Relaxed crystal structures

Mg3V2O8 (Cmce), relaxed in r2SCAN+U:
{"group": "Cmce", "cell": {"a": 6.031, "b": 11.44, "c": 8.294}, "sites": [["Mg", "4a", 0, 0, 0], ["Mg", "8e", 0.25, 0.1356, 0.25], ["V", "8f", 0, 0.1204, 0.6197], ["O", "8f", 0, -0.0024, 0.7541], ["O", "8f", 0, 0.2483, 0.7263], ["O", "16g", 0.2287, 0.1176, 0.5009]]}
